Tetragonal K2NaLuF6 from first principles

K2NaLuF6 was built from Rb2NaLuF6 (I4/m; itself a constructed crystal) by replacing Rb by K.

r2SCAN: meta-GGA DFT (our DFT code), gave the structure
HSE06: hybrid DFT (VASP), at the r2SCAN geometry
PBEsol: plane-wave DFT (our DFT code), relaxed for itself

Computing times, on virtual CPUs of a shared Intel Xeon server
Method | k-points | One run
r2SCAN (our DFT code) | 6×6×6 | 2.5 min on 1 CPU
PBEsol (our DFT code) | 6×6×6 | 1.7 min on 1 CPU
r2SCAN+SOC (our DFT code) | 6×6×6 | 2.5 min on 2 CPUs
DD-RSH-CAM (our DFT code) | 3×3×3 | 2.1 min on 1 CPU
HSE06 (VASP) | 3×3×3 | not given
HSE06+BSE (VASP) | 4×4×4 | not given
One run is the wall time to compute the 10-atom cell from scratch, at fixed geometry with those k-points, plus any analysis of its bands, orbitals and charges, which differs between methods. One run of DD-RSH-CAM (our DFT code) leaves out the run for its permittivity. The time of a method with +BSE in its name includes its semilocal bands and screening, but not the run whose gap it borrows.

data_K2NaLuF6
_symmetry_space_group_name_H-M 'I4/m'
_symmetry_Int_Tables_number 87
_cell_length_a 6.025
_cell_length_b 6.025
_cell_length_c 8.765
_cell_angle_alpha 90
_cell_angle_beta 90
_cell_angle_gamma 90
loop_
_atom_site_label
_atom_site_fract_x
_atom_site_fract_y
_atom_site_fract_z
F1 0 0 0.2576
F2 0.1983 0.3183 0
Na1 0 0 0
K1 0 0.5 0.25
Lu1 0 0 0.5

K has 8 F at 2.73 to 3.01 Å; Na has 6 F at 2.26 Å; Lu has 6 F at 2.12 Å.

Band gap (eV): r2SCAN gives 6.38, HSE06 gives 8.60, PBEsol gives 5.66
Formation energy (eV/atom): r2SCAN gives −3.567, PBEsol gives −3.297
Volume per atom (Å³): r2SCAN gives 15.91, PBEsol gives 16.05
Mean static permittivity: r2SCAN gives 8.9, PBEsol gives 11.5
Harmonic-mean electron mass (m_e): r2SCAN gives 0.550, PBEsol gives 0.545
Long-wavelength refractive index: r2SCAN gives 1.41, PBEsol gives 1.44

In r2SCAN the gap is direct; the valence edge is mainly Lu f and F p. The hybrid DD-RSH-CAM in our DFT code disagrees on the band gap, giving 13.43 eV.

At 0 K, r2SCAN finds it unstable, with imaginary vibration at the zone centre (down to 32i cm⁻¹).